Relaxed point defects in ScVO4 (I41/a)

Each is one defect in a periodic cell, named by the atoms that it adds and removes. Nearby atoms may have rearranged, and its site needn't be the most stable one. Unless it was free, the lattice is the bulk crystal's, which may come from another functional.

One interstitial N atom (NO64Sc16V16, charge +3), loosely relaxed in HSE06:
97
Lattice="-9.7023 0 0 0 -9.7023 0 -4.8512 -4.8512 10.6206" pbc="T T T"
O -5.922 -6.874 0.437
O -1.142 -6.739 0.366
O -8.594 -5.194 0.416
O -6.029 -2.041 0.421
O -8.512 -0.296 0.45
O -3.715 -5.328 0.452
O -3.607 -0.51 0.463
O -1.248 -1.936 0.62
Sc -9.569 -8.178 1.087
V -7.237 -5.999 1.178
Sc -4.93 -3.718 1.249
Sc -4.827 -8.494 1.297
V -2.451 -6.11 1.302
Sc -9.735 -3.653 1.328
V -7.267 -1.187 1.276
V -2.556 -1.31 1.494
O -7.956 -7.198 2.132
O -3.301 -2.67 2.123
O -6.453 -9.695 2.23
O -3.122 -7.456 2.165
O -1.702 -4.876 2.2
O -6.542 -4.79 2.165
O -8.114 -2.371 2.169
O -1.104 -9.745 2.262
N -9.835 -10.085 3.038
O -3.717 -9.859 2.992
O -8.906 -9.311 2.965
O -5.536 -7.421 3.149
O -10.437 -7.302 3.078
O -4.152 -4.939 3.083
O -8.953 -4.737 3.142
O -5.614 -2.515 3.115
O -10.707 -2.685 3.222
V -4.776 -10.969 3.932
Sc -7.25 -3.632 3.927
V -9.688 -6.047 3.984
Sc -2.588 -3.887 3.98
Sc -7.135 -8.44 4.071
Sc -2.441 -8.379 4.093
V -4.898 -6.117 4.057
V -10.107 -11.54 4.551
O -3.584 -11.773 4.839
O -8.446 -11.673 4.787
O -5.972 -10.107 4.821
O -8.41 -6.824 4.833
O -6.175 -5.28 4.836
O -3.556 -6.836 4.901
O -10.986 -5.304 4.867
O -11.056 -10.148 4.954
O -8.383 -9.259 5.729
O -6.073 -7.649 5.75
O -3.572 -9.25 5.768
O -10.933 -7.717 5.777
O -8.439 -4.415 5.781
O -3.636 -4.448 5.778
O -10.814 -2.843 5.846
O -6.14 -2.844 5.756
Sc -7.217 -10.85 6.635
V -9.664 -8.518 6.627
V -4.805 -8.438 6.641
V -4.871 -3.585 6.641
Sc -12.156 -10.863 6.732
Sc -12.121 -6.062 6.656
Sc -7.256 -6.071 6.663
V -9.51 -3.764 6.876
O -8.842 -12.035 7.531
O -4.085 -12.008 7.478
O -10.438 -9.777 7.511
O -5.633 -9.656 7.518
O -8.902 -7.249 7.508
O -4.084 -7.164 7.518
O -5.678 -4.813 7.547
O -10.52 -4.977 7.556
O -8.189 -4.784 8.305
O -11.29 -12.128 8.398
O -6.466 -11.999 8.404
O -12.915 -9.682 8.403
O -8.026 -9.749 8.392
O -11.363 -7.265 8.44
O -12.911 -4.846 8.436
O -6.519 -7.095 8.462
V -7.232 -13.294 9.22
V -7.298 -8.439 9.244
V -12.068 -13.347 9.309
Sc -9.662 -10.904 9.288
Sc -4.863 -10.792 9.259
Sc -9.718 -6.118 9.281
Sc -4.861 -5.993 9.307
V -12.169 -8.452 9.353
O -13.308 -12.402 10.107
O -8.599 -7.761 10.121
O -10.81 -14.154 10.182
O -6.021 -14.055 10.154
O -8.469 -12.586 10.155
O -10.933 -9.347 10.194
O -6.045 -9.149 10.165
O -13.442 -7.62 10.175

One interstitial N atom (NO64Sc16V16, charge +2, atomic moments summing to 0.8 μB), loosely relaxed in HSE06:
97
Lattice="-9.7023 0 0 0 -9.7023 0 -4.8512 -4.8512 10.6206" pbc="T T T"
O -5.921 -6.88 0.432
O -1.13 -6.75 0.386
O -3.71 -5.325 0.45
O -8.585 -5.192 0.409
O -6.02 -2.036 0.419
O -8.483 -0.322 0.414
O -3.572 -0.488 0.484
O -1.206 -1.921 0.638
Sc -9.577 -8.235 1.131
V -7.233 -5.999 1.177
Sc -4.819 -8.501 1.311
V -2.442 -6.104 1.305
Sc -9.724 -3.651 1.332
Sc -4.906 -3.699 1.259
V -7.261 -1.194 1.284
V -2.501 -1.27 1.51
O -7.958 -7.184 2.132
O -3.281 -2.625 2.14
O -6.427 -9.699 2.212
O -3.129 -7.439 2.167
O -1.707 -4.854 2.194
O -6.529 -4.792 2.161
O -8.088 -2.406 2.16
O -1.243 -9.672 2.373
O -8.889 -9.289 2.916
N -9.819 -10.142 3.002
O -3.803 -9.818 3.016
O -5.558 -7.42 3.145
O -10.446 -7.238 3.086
O -4.149 -4.924 3.084
O -8.946 -4.73 3.139
O -5.623 -2.521 3.109
O -10.697 -2.701 3.228
V -4.811 -10.957 3.935
Sc -7.244 -3.648 3.93
Sc -7.201 -8.455 4.035
V -4.89 -6.127 4.043
V -9.692 -6.022 4.003
Sc -2.596 -3.854 3.983
Sc -2.407 -8.43 4.061
V -10.067 -11.46 4.471
O -3.617 -11.763 4.843
O -8.43 -11.683 4.798
O -6.027 -10.122 4.822
O -8.414 -6.821 4.839
O -6.163 -5.29 4.842
O -3.551 -6.841 4.877
O -10.992 -5.273 4.884
O -11.11 -10.159 4.993
O -8.414 -9.278 5.729
O -3.605 -9.246 5.765
O -10.939 -7.715 5.772
O -6.096 -7.67 5.752
O -8.441 -4.411 5.785
O -3.626 -4.443 5.781
O -6.141 -2.855 5.76
O -10.836 -2.806 5.818
Sc -7.226 -10.87 6.642
V -9.676 -8.522 6.631
V -4.827 -8.441 6.645
Sc -12.12 -6.067 6.641
V -4.866 -3.588 6.643
Sc -12.156 -10.862 6.715
Sc -7.261 -6.067 6.66
V -9.589 -3.715 6.79
O -8.854 -12.06 7.53
O -4.084 -12.015 7.486
O -10.443 -9.773 7.528
O -5.638 -9.675 7.525
O -8.898 -7.256 7.504
O -4.081 -7.159 7.504
O -10.495 -4.962 7.539
O -5.656 -4.828 7.541
O -11.3 -12.128 8.4
O -6.467 -12.019 8.403
O -8.029 -9.761 8.398
O -12.913 -9.686 8.404
O -11.356 -7.258 8.438
O -12.892 -4.846 8.429
O -8.129 -4.841 8.353
O -6.503 -7.121 8.459
V -7.23 -13.317 9.233
V -7.292 -8.451 9.246
V -12.066 -13.349 9.32
Sc -9.662 -10.919 9.294
Sc -4.863 -10.814 9.266
V -12.158 -8.457 9.345
Sc -9.697 -6.108 9.278
Sc -4.846 -5.998 9.302
O -13.311 -12.422 10.127
O -8.583 -7.751 10.123
O -10.786 -14.151 10.169
O -5.992 -14.062 10.156
O -8.464 -12.588 10.158
O -10.921 -9.342 10.196
O -6.043 -9.158 10.172
O -13.438 -7.633 10.161

One interstitial N atom (NO64Sc16V16, charge +1), loosely relaxed in HSE06:
97
Lattice="-9.7023 0 0 0 -9.7023 0 -4.8512 -4.8512 10.6206" pbc="T T T"
O -5.928 -6.897 0.419
O -1.131 -6.76 0.385
O -3.725 -5.333 0.449
O -8.601 -5.181 0.411
O -6.009 -2.045 0.419
O -8.439 -0.32 0.396
O -3.531 -0.48 0.523
O -1.194 -1.913 0.629
Sc -9.564 -8.246 1.138
V -7.238 -5.987 1.156
Sc -4.8 -8.505 1.321
V -2.445 -6.107 1.298
Sc -4.91 -3.706 1.266
V -7.246 -1.199 1.29
Sc -9.753 -3.634 1.364
V -2.468 -1.277 1.544
O -7.951 -7.161 2.126
O -3.306 -2.623 2.127
O -6.378 -9.715 2.208
O -3.123 -7.434 2.169
O -1.713 -4.863 2.19
O -6.532 -4.8 2.157
O -8.088 -2.406 2.155
O -1.223 -9.654 2.398
O -8.821 -9.254 2.882
N -9.775 -10.112 3.045
O -3.807 -9.807 3.035
O -5.55 -7.423 3.147
O -10.44 -7.219 3.104
O -4.144 -4.904 3.082
O -8.953 -4.72 3.143
O -5.646 -2.532 3.102
O -10.762 -2.684 3.185
V -4.845 -10.949 3.919
Sc -7.204 -8.448 4.029
V -4.872 -6.12 4.03
V -9.684 -6.014 4.018
Sc -2.569 -3.81 3.989
Sc -7.256 -3.652 3.961
Sc -2.395 -8.457 4.087
V -9.996 -11.337 4.339
O -3.673 -11.753 4.844
O -8.401 -11.702 4.823
O -6.063 -10.135 4.816
O -8.401 -6.827 4.84
O -6.144 -5.301 4.847
O -3.54 -6.818 4.874
O -10.976 -5.256 4.904
O -11.209 -10.144 4.995
O -8.455 -9.298 5.71
O -3.667 -9.22 5.783
O -10.944 -7.696 5.788
O -6.107 -7.686 5.775
O -8.432 -4.428 5.786
O -3.607 -4.423 5.798
O -6.146 -2.874 5.769
O -10.878 -2.779 5.755
Sc -7.259 -10.913 6.633
V -9.691 -8.531 6.632
Sc -12.117 -6.053 6.644
Sc -12.16 -10.857 6.669
V -4.856 -8.436 6.698
Sc -7.262 -6.06 6.661
V -9.67 -3.677 6.677
V -4.861 -3.587 6.651
O -8.885 -12.114 7.521
O -4.096 -12.005 7.491
O -10.458 -9.773 7.534
O -5.672 -9.7 7.545
O -8.885 -7.278 7.501
O -4.068 -7.136 7.513
O -10.462 -4.937 7.517
O -5.631 -4.846 7.543
O -11.318 -12.127 8.398
O -6.482 -12.054 8.394
O -8.051 -9.798 8.398
O -12.934 -9.666 8.396
O -11.345 -7.249 8.443
O -6.475 -7.162 8.443
O -8.05 -4.93 8.435
O -12.868 -4.833 8.436
V -7.297 -8.475 9.227
V -12.05 -13.345 9.34
V -7.223 -13.348 9.256
Sc -9.673 -10.943 9.29
Sc -4.874 -10.825 9.265
V -12.164 -8.452 9.34
Sc -9.679 -6.108 9.275
Sc -4.838 -6 9.298
O -13.309 -12.414 10.133
O -8.574 -7.754 10.108
O -10.751 -14.159 10.16
O -5.948 -14.061 10.169
O -8.464 -12.601 10.163
O -10.94 -9.357 10.194
O -6.066 -9.168 10.179
O -13.438 -7.631 10.161

One interstitial N atom (NO64Sc16V16, atomic moments summing to 0.8 μB), loosely relaxed in HSE06:
97
Lattice="-9.7023 0 0 0 -9.7023 0 -4.8512 -4.8512 10.6206" pbc="T T T"
O -1.174 -6.866 0.424
O -6.04 -6.828 0.445
O -3.722 -5.274 0.436
O -6.014 -1.99 0.434
O -1.037 -1.997 0.407
O -8.505 -0.433 0.436
O -3.711 -0.365 0.362
O -8.579 -5.316 0.455
V -2.301 -0.996 1.119
Sc -9.667 -8.456 1.306
V -7.314 -6.081 1.322
V -2.433 -6.05 1.285
Sc -4.995 -3.733 1.265
Sc -9.736 -3.631 1.316
V -7.271 -1.219 1.323
Sc -4.876 -8.434 1.358
O -3.138 -2.824 1.954
O -1.634 -9.508 2.137
O -6.472 -9.656 2.189
O -8.061 -7.363 2.185
O -3.2 -7.284 2.175
O -6.556 -4.795 2.185
O -1.647 -4.845 2.216
O -8.078 -2.481 2.178
N -3.426 -1.643 2.441
O -8.934 -9.679 3.088
O -10.449 -7.305 3.112
O -5.678 -7.259 3.083
O -8.937 -4.8 3.118
O -4.112 -4.827 3.13
O -10.558 -2.465 3.082
O -5.632 -2.519 3.096
O -4.173 -9.351 3.277
V -4.8 -10.883 3.911
V -9.735 -10.925 3.958
Sc -7.252 -8.539 3.982
Sc -2.438 -8.438 3.995
V -9.678 -6.069 3.997
V -4.877 -6.064 4.014
Sc -2.395 -3.752 4.049
Sc -7.267 -3.612 3.971
O -8.481 -11.716 4.836
O -6.164 -10.193 4.805
O -10.992 -10.136 4.821
O -8.406 -6.859 4.841
O -3.632 -11.688 4.867
O -3.592 -6.844 4.869
O -10.974 -5.302 4.877
O -6.143 -5.269 4.875
O -8.455 -9.279 5.742
O -6.096 -7.731 5.735
O -10.995 -2.87 5.749
O -3.565 -9.266 5.822
O -10.97 -7.712 5.754
O -8.465 -4.438 5.752
O -3.593 -4.422 5.763
O -6.165 -2.883 5.791
Sc -12.14 -10.925 6.635
Sc -7.286 -10.914 6.581
V -9.71 -8.494 6.62
V -4.854 -8.506 6.647
Sc -12.143 -6.076 6.643
Sc -7.272 -6.073 6.611
V -9.715 -3.647 6.619
V -4.878 -3.648 6.632
O -8.945 -12.079 7.479
O -4.103 -12.09 7.501
O -10.502 -9.756 7.492
O -5.648 -9.777 7.496
O -8.935 -7.223 7.474
O -4.081 -7.235 7.524
O -10.49 -4.902 7.507
O -5.621 -4.92 7.516
O -11.372 -12.075 8.408
O -6.519 -12.12 8.423
O -12.929 -9.784 8.418
O -8.068 -9.774 8.393
O -11.354 -7.227 8.391
O -6.511 -7.242 8.383
O -12.901 -4.916 8.41
O -8.064 -4.895 8.386
V -12.142 -8.501 9.246
V -12.141 -13.348 9.281
V -7.314 -13.347 9.292
Sc -9.715 -10.918 9.255
Sc -4.879 -10.923 9.29
V -7.299 -8.497 9.258
Sc -9.729 -6.057 9.254
Sc -4.849 -6.093 9.281
O -13.425 -12.576 10.146
O -8.578 -12.537 10.134
O -10.886 -9.283 10.133
O -13.369 -7.745 10.15
O -8.563 -7.697 10.087
O -6.08 -14.2 10.198
O -10.876 -14.099 10.152
O -6.043 -9.276 10.163

One interstitial N atom (NO64Sc16V16, charge -1), loosely relaxed in HSE06:
97
Lattice="-9.7023 0 0 0 -9.7023 0 -4.8512 -4.8512 10.6206" pbc="T T T"
O -3.64 -0.134 0.247
O -1.165 -6.912 0.409
O -6.039 -6.786 0.442
O -3.724 -5.179 0.432
O -1.092 -2.048 0.42
O -6.043 -1.936 0.438
O -8.523 -0.442 0.448
O -8.587 -5.321 0.463
V -2.422 -1.077 1.141
V -2.446 -6.056 1.225
Sc -9.705 -8.503 1.31
Sc -4.863 -8.406 1.311
V -7.315 -6.069 1.339
Sc -9.747 -3.646 1.312
Sc -4.942 -3.611 1.317
V -7.296 -1.212 1.352
O -1.661 -9.578 2.129
O -3.201 -7.266 2.143
O -3.09 -2.972 2.117
O -6.457 -9.652 2.192
O -8.061 -7.378 2.177
O -1.626 -4.928 2.204
O -6.552 -4.782 2.18
O -8.097 -2.502 2.176
N -3.616 -1.708 2.232
O -8.913 -9.703 3.075
O -10.448 -7.373 3.124
O -5.677 -7.274 3.093
O -8.935 -4.839 3.117
O -5.69 -2.558 3.134
O -10.523 -2.523 3.111
O -4.137 -9.368 3.223
O -4.129 -4.887 3.173
V -4.784 -10.892 3.844
V -9.723 -10.953 3.946
Sc -7.243 -8.548 3.969
Sc -2.415 -8.48 3.97
V -9.695 -6.103 3.99
Sc -2.416 -3.75 4.022
Sc -7.28 -3.644 3.97
V -4.882 -6.101 4.056
O -8.462 -11.713 4.834
O -3.598 -11.683 4.782
O -10.964 -10.154 4.82
O -6.129 -10.192 4.784
O -8.414 -6.869 4.847
O -3.575 -6.886 4.885
O -10.977 -5.333 4.868
O -6.17 -5.281 4.885
O -6.081 -7.73 5.742
O -8.427 -9.272 5.772
O -3.55 -9.301 5.809
O -10.945 -7.727 5.76
O -8.483 -4.427 5.759
O -3.607 -4.436 5.757
O -10.995 -2.879 5.756
O -6.156 -2.895 5.812
Sc -12.126 -10.929 6.63
Sc -7.262 -10.923 6.58
V -9.68 -8.473 6.642
V -4.84 -8.534 6.634
Sc -12.134 -6.086 6.644
Sc -7.279 -6.067 6.61
V -4.883 -3.679 6.647
V -9.706 -3.612 6.639
O -4.083 -12.112 7.492
O -8.941 -12.009 7.451
O -5.641 -9.804 7.478
O -10.505 -9.722 7.503
O -4.068 -7.284 7.535
O -8.935 -7.171 7.488
O -5.621 -4.976 7.497
O -10.507 -4.863 7.525
O -6.523 -12.142 8.448
O -11.356 -12.046 8.39
O -12.925 -9.799 8.423
O -8.084 -9.663 8.434
O -6.513 -7.266 8.413
O -11.35 -7.189 8.393
O -12.922 -4.931 8.405
O -8.067 -4.819 8.358
V -12.145 -13.334 9.233
V -12.146 -8.484 9.227
Sc -4.878 -10.951 9.291
Sc -9.729 -10.855 9.278
Sc -4.862 -6.104 9.309
Sc -9.723 -5.986 9.276
V -7.328 -13.354 9.366
V -7.303 -8.454 9.355
O -10.894 -14.058 10.141
O -13.401 -12.58 10.125
O -8.576 -12.391 10.126
O -10.887 -9.213 10.133
O -13.38 -7.748 10.143
O -6.006 -14.193 10.152
O -6.043 -9.326 10.176
O -8.535 -7.549 10.187

One interstitial N atom (NO64Sc16V16, charge -3), relaxed in HSE06:
97
Lattice="-9.7023 0 0 0 -9.7023 0 -4.8512 -4.8512 10.6206" pbc="T T T"
O -6.252 -6.905 0.433
O -1.154 -1.933 0.418
O -1.231 -6.692 0.51
O -8.528 -5.284 0.498
O -5.997 -1.956 0.466
O -8.607 -0.385 0.461
O -3.716 -0.379 0.454
O -4.178 -5.53 0.593
N -2.224 -4.257 0.612
Sc -9.898 -3.753 1.237
Sc -4.745 -3.674 1.241
Sc -9.802 -8.391 1.299
V -7.312 -1.21 1.288
V -2.431 -1.152 1.295
Sc -4.842 -8.391 1.38
V -7.338 -6.053 1.424
V -2.468 -5.734 1.405
O -6.549 -9.655 2.184
O -1.667 -9.607 2.187
O -8.163 -7.37 2.217
O -6.386 -4.815 2.197
O -8.018 -2.456 2.209
O -3.156 -2.378 2.212
O -3.326 -7.328 2.281
O -1.38 -4.992 2.683
O -3.883 -4.759 3.035
O -8.961 -9.684 3.144
O -4.115 -9.665 3.102
O -5.738 -7.357 3.099
O -8.741 -4.854 3.141
O -10.463 -2.471 3.112
O -5.566 -2.513 3.113
O -10.492 -7.407 3.202
V -4.772 -6.078 3.81
Sc -2.499 -8.437 3.9
Sc -7.215 -3.653 3.924
V -9.707 -10.933 4.02
V -4.854 -10.933 3.982
Sc -7.334 -8.503 3.95
V -9.737 -6.044 3.953
Sc -2.334 -3.643 4.045
O -6.166 -10.169 4.793
O -8.454 -6.852 4.841
O -3.619 -6.787 4.84
O -5.957 -5.297 4.759
O -8.425 -11.738 4.868
O -3.566 -11.679 4.872
O -10.982 -10.124 4.865
O -10.801 -5.27 5.069
O -3.62 -9.236 5.716
O -6.077 -2.878 5.732
O -8.437 -9.298 5.778
O -11.051 -7.727 5.79
O -6.125 -7.732 5.788
O -8.32 -4.426 5.817
O -3.497 -4.403 5.782
O -10.941 -2.825 5.769
Sc -7.29 -10.953 6.605
Sc -12.123 -10.891 6.623
V -9.727 -8.473 6.595
V -4.865 -8.507 6.642
V -9.657 -3.664 6.605
V -4.814 -3.655 6.606
Sc -12.106 -6.054 6.694
Sc -7.268 -6.112 6.663
O -5.648 -9.854 7.353
O -8.946 -7.219 7.444
O -8.943 -12.086 7.492
O -4.075 -12.081 7.476
O -10.445 -9.731 7.52
O -4.067 -7.237 7.535
O -5.605 -4.917 7.464
O -10.45 -4.84 7.558
O -12.929 -9.73 8.348
O -6.525 -12.099 8.385
O -11.402 -12.042 8.445
O -11.324 -7.157 8.399
O -12.907 -4.88 8.425
O -8.042 -4.921 8.425
O -6.537 -7.165 8.458
O -7.979 -9.786 8.575
Sc -4.875 -10.93 9.25
V -12.157 -8.441 9.223
V -12.165 -13.304 9.329
V -7.333 -13.323 9.287
Sc -4.873 -6.059 9.304
Sc -9.714 -6.05 9.34
Sc -9.748 -10.888 9.38
V -7.219 -8.509 9.419
O -5.543 -9.134 9.768
O -13.509 -12.565 10.127
O -8.629 -12.58 10.111
O -10.948 -9.224 10.105
O -8.658 -7.673 10.099
O -10.908 -14.109 10.169
O -6.062 -14.07 10.169
O -13.293 -7.618 10.185

One interstitial Cl atom (ClO64Sc16V16, charge -1), loosely relaxed in r2SCAN:
97
Lattice="-9.7023 0 0 0 -9.7023 0 -4.8512 -4.8512 10.6206" pbc="T T T"
O -1.214 -6.857 0.363
O -8.645 -5.278 0.446
O -6.428 -2.134 0.436
O -6.024 -6.869 0.456
O -3.796 -5.247 0.475
O -1.187 -1.893 0.534
O -8.567 -0.451 0.542
Cl -4.242 -0.875 0.658
O -2.256 -9.165 0.825
Sc -9.878 -8.541 1.178
V -7.35 -6.109 1.289
V -2.457 -5.996 1.269
Sc -9.745 -3.663 1.332
Sc -4.948 -3.593 1.324
Sc -4.782 -8.311 1.396
V -7.392 -1.208 1.509
V -2.205 -1.133 1.658
O -6.343 -9.647 2.205
O -8.065 -7.37 2.196
O -6.559 -4.834 2.176
O -1.679 -4.778 2.188
O -3.193 -7.176 2.283
O -8.207 -2.58 2.291
O -3.226 -2.52 2.282
O -10.915 -9.797 2.721
O -3.858 -9.61 3.122
O -10.478 -7.314 3.067
O -5.611 -7.339 3.104
O -8.966 -4.858 3.112
O -4.141 -4.748 3.097
O -10.591 -2.486 3.135
O -5.729 -2.483 3.064
O -8.598 -9.854 3.198
V -4.819 -10.908 3.873
V -9.716 -10.922 4.004
Sc -7.202 -8.519 3.956
V -9.715 -6.11 4.019
V -4.843 -6.05 3.974
Sc -7.329 -3.692 3.96
Sc -2.49 -3.637 3.972
Sc -2.347 -8.453 4.06
O -6.017 -10.17 4.842
O -8.416 -6.949 4.837
O -11.006 -5.257 4.838
O -6.17 -5.337 4.802
O -8.54 -11.847 4.938
O -3.642 -11.675 4.857
O -3.58 -6.844 4.871
O -10.789 -10.074 5.098
O -6.098 -7.762 5.73
O -10.954 -7.645 5.717
O -8.433 -4.537 5.745
O -3.647 -4.422 5.703
O -11.08 -2.853 5.745
O -8.334 -9.349 5.801
O -3.524 -9.277 5.799
O -6.147 -2.914 5.769
V -9.706 -8.592 6.541
V -9.723 -3.632 6.511
V -4.851 -8.556 6.639
Sc -7.285 -6.162 6.579
Sc -12.18 -6.056 6.577
Sc -7.294 -11.02 6.678
Sc -12.146 -10.929 6.691
V -4.894 -3.688 6.658
O -8.955 -7.278 7.425
O -5.683 -5.047 7.365
O -10.497 -4.911 7.416
O -8.979 -12.149 7.482
O -5.662 -9.82 7.521
O -4.102 -7.245 7.47
O -4.096 -12.11 7.555
O -10.494 -9.715 7.564
O -12.983 -4.906 8.311
O -6.575 -12.14 8.44
O -11.362 -12.017 8.39
O -8.079 -9.898 8.404
O -12.955 -9.757 8.425
O -6.534 -7.286 8.383
O -11.453 -7.239 8.383
O -8.02 -4.951 8.598
Sc -9.826 -6.12 9.013
V -12.187 -13.326 9.203
V -7.363 -8.554 9.236
Sc -4.868 -6.116 9.189
Sc -9.746 -10.955 9.318
Sc -4.902 -10.952 9.29
V -12.212 -8.483 9.343
V -7.231 -13.409 9.485
O -5.595 -14.064 9.811
O -10.956 -14.156 10.004
O -8.709 -7.826 9.997
O -13.588 -7.762 10.122
O -13.339 -12.508 10.208
O -8.641 -12.544 10.194
O -10.947 -9.322 10.179
O -6.135 -9.278 10.219

One interstitial Cl atom (ClO64Sc16V16, charge +1), loosely relaxed in r2SCAN:
97
Lattice="-9.7023 0 0 0 -9.7023 0 -4.8512 -4.8512 10.6206" pbc="T T T"
O -1.292 -6.746 0.342
O -6.041 -6.88 0.445
O -3.644 -0.393 0.416
O -8.619 -5.306 0.48
O -3.783 -5.246 0.452
O -5.923 -1.962 0.467
O -1.056 -1.931 0.522
Sc -9.823 -8.223 1.192
Sc -4.834 -8.506 1.283
V -7.29 -6.059 1.32
V -2.51 -5.992 1.332
Sc -9.675 -3.632 1.312
Sc -4.878 -3.579 1.302
V -7.293 -1.18 1.256
V -2.389 -1.179 1.338
O -8.992 -9.921 1.977
O -8.011 -2.521 2.13
O -6.477 -9.62 2.168
O -1.737 -9.578 2.246
O -8.034 -7.308 2.249
O -3.197 -7.328 2.181
O -6.482 -4.8 2.192
O -1.648 -4.748 2.185
O -3.203 -2.438 2.216
O -4.049 -4.809 3.024
O -5.534 -7.284 3.065
O -10.494 -7.246 3.061
O -8.893 -4.787 3.142
O -5.615 -2.506 3.118
O -4.114 -9.617 3.17
O -10.524 -2.537 3.199
Cl -8.987 -9.636 3.57
Sc -7.209 -3.669 3.928
Sc -2.54 -3.72 3.925
V -4.861 -10.927 4.012
Sc -2.429 -8.493 3.971
Sc -6.966 -8.348 4.028
V -9.647 -6.071 4.011
V -4.777 -6.04 3.997
V -10.079 -11.481 4.615
O -3.491 -6.844 4.835
O -6.091 -5.311 4.83
O -3.598 -11.72 4.888
O -6.164 -10.161 4.888
O -8.375 -6.902 4.872
O -10.909 -5.227 4.877
O -8.45 -11.888 5.007
O -11.155 -10.169 4.997
O -3.611 -4.458 5.654
O -8.513 -9.364 5.847
O -3.658 -9.253 5.797
O -10.914 -7.701 5.753
O -6.021 -7.687 5.783
O -8.329 -4.529 5.797
O -6.107 -2.896 5.752
O -10.932 -2.843 5.812
Sc -12.094 -6.048 6.594
V -4.828 -3.651 6.627
Sc -7.259 -10.94 6.678
V -9.724 -8.499 6.725
Sc -7.218 -6.116 6.675
V -9.546 -3.76 6.711
Sc -12.236 -10.883 6.751
V -4.823 -8.485 6.766
O -4.148 -12.02 7.492
O -3.996 -7.161 7.535
O -10.448 -4.957 7.5
O -5.63 -4.919 7.502
O -8.955 -12.096 7.558
O -10.585 -9.728 7.609
O -5.73 -9.743 7.571
O -8.858 -7.253 7.567
O -12.896 -4.736 8.188
O -6.523 -12.092 8.399
O -8.121 -9.798 8.438
O -13.032 -9.709 8.377
O -11.312 -7.183 8.422
O -6.433 -7.212 8.4
O -8.089 -4.846 8.373
O -11.429 -12.051 8.457
V -7.29 -8.495 9.245
V -12.147 -13.383 9.327
V -7.291 -13.325 9.323
Sc -9.77 -10.928 9.324
Sc -4.897 -10.883 9.288
V -12.131 -8.471 9.252
Sc -9.671 -6.072 9.333
Sc -4.814 -6.04 9.251
O -10.729 -14.078 10.067
O -13.402 -7.758 10.149
O -5.991 -14.11 10.179
O -13.464 -12.529 10.162
O -8.563 -12.519 10.172
O -10.94 -9.277 10.198
O -6.038 -9.209 10.17
O -8.487 -7.69 10.186
O -13.018 -5.328 10.55

One interstitial Cl atom (ClO64Sc16V16, charge +3), loosely relaxed in r2SCAN:
97
Lattice="-9.7023 0 0 0 -9.7023 0 -4.8512 -4.8512 10.6206" pbc="T T T"
O -8.529 -0.209 0.329
O -5.99 -6.947 0.423
O -1.18 -6.748 0.369
O -3.757 -5.302 0.448
O -8.588 -5.163 0.374
O -6.008 -2.125 0.442
O -3.713 -0.441 0.417
O -1.179 -1.94 0.57
V -6.996 -0.805 0.912
Sc -9.739 -8.239 1.219
V -7.238 -5.961 1.195
Sc -4.737 -8.43 1.334
V -2.477 -6.078 1.299
Sc -9.82 -3.708 1.256
Sc -4.851 -3.673 1.342
V -2.504 -1.187 1.395
O -8.033 -7.115 2.144
O -6.382 -9.567 2.16
O -1.612 -9.611 2.23
O -3.161 -7.384 2.205
O -1.699 -4.828 2.178
O -6.532 -4.726 2.177
O -3.238 -2.524 2.223
O -8.064 -1.987 2.231
Cl -9.278 -10.684 2.625
O -8.78 -9.264 2.943
O -10.456 -7.26 3.048
O -3.981 -9.734 3.085
O -5.588 -7.335 3.123
O -4.135 -4.915 3.083
O -8.905 -4.673 3.114
O -5.623 -2.5 3.138
O -10.615 -2.811 3.302
V -9.656 -6.007 3.946
V -4.791 -10.959 4.012
Sc -2.343 -8.51 3.974
Sc -2.608 -3.838 3.973
Sc -7.169 -3.665 4.014
Sc -7.16 -8.403 4.071
V -4.852 -6.129 4.084
V -10.066 -11.645 4.672
O -6.055 -10.095 4.847
O -8.396 -6.822 4.83
O -3.528 -11.773 4.903
O -8.371 -11.749 4.916
O -10.926 -10.192 4.885
O -3.516 -6.916 4.875
O -10.959 -5.297 4.854
O -6.132 -5.261 4.894
O -8.367 -9.258 5.749
O -6.043 -7.634 5.729
O -3.53 -9.305 5.754
O -10.909 -7.756 5.759
O -8.423 -4.466 5.786
O -3.625 -4.516 5.765
O -6.079 -2.823 5.763
O -10.837 -2.886 5.953
Sc -7.218 -10.854 6.626
V -4.774 -8.461 6.613
Sc -12.096 -6.122 6.618
Sc -7.243 -6.102 6.641
Sc -12.171 -10.884 6.721
V -9.665 -8.554 6.651
V -4.839 -3.627 6.656
V -9.466 -3.839 6.951
O -4.061 -12.046 7.521
O -10.461 -9.845 7.506
O -5.642 -9.655 7.511
O -8.881 -7.269 7.543
O -4.066 -7.181 7.515
O -8.846 -12.07 7.602
O -10.544 -5.038 7.582
O -5.724 -4.817 7.566
O -8.23 -4.796 8.306
O -6.464 -11.983 8.401
O -8.066 -9.758 8.386
O -12.926 -9.697 8.401
O -11.349 -7.307 8.448
O -6.514 -7.106 8.438
O -12.969 -4.832 8.389
O -11.324 -12.162 8.453
V -7.26 -13.273 9.216
V -7.317 -8.446 9.225
V -12.213 -13.319 9.325
Sc -9.701 -10.913 9.314
Sc -4.881 -10.799 9.254
Sc -9.679 -6.167 9.264
Sc -4.895 -6.025 9.295
V -12.178 -8.483 9.387
O -6.071 -14.069 10.147
O -13.441 -12.404 10.127
O -6.059 -9.189 10.147
O -10.939 -14.304 10.224
O -8.496 -12.547 10.177
O -10.933 -9.381 10.229
O -8.56 -7.743 10.179
O -13.441 -7.599 10.212
